Relaxed surfaces of RhCr2Pt2 (I4/mmm)

Miller indices refer to the conventional cell with roughly a = 2.7 Å, c = 19.1 Å. A slab's termination, or an adsorbate's site, needn't be the most stable one. Unless it was free, the lattice is the bulk crystal's, which may come from another functional.

A (001) slab (8 Cr, 8 Pt and 4 Rh atoms), relaxed in r2SCAN:
20
Lattice="3.8523 0 0 0 3.8606 0 0 0 31.2461" pbc="T T F"
Pt 0 0 7.219
Pt 1.926 1.93 7.219
Cr 1.926 0 9.028
Cr 0 1.93 9.028
Rh 0 0 10.86
Rh 1.926 1.93 10.86
Cr 1.926 0 12.697
Cr 0 1.93 12.697
Pt 0 0 14.555
Pt 1.926 1.93 14.555
Pt 1.926 0 16.691
Pt 0 1.93 16.691
Cr 0 0 18.549
Cr 1.926 1.93 18.549
Rh 1.926 0 20.386
Rh 0 1.93 20.386
Cr 0 0 22.218
Cr 1.926 1.93 22.218
Pt 1.926 0 24.027
Pt 0 1.93 24.027
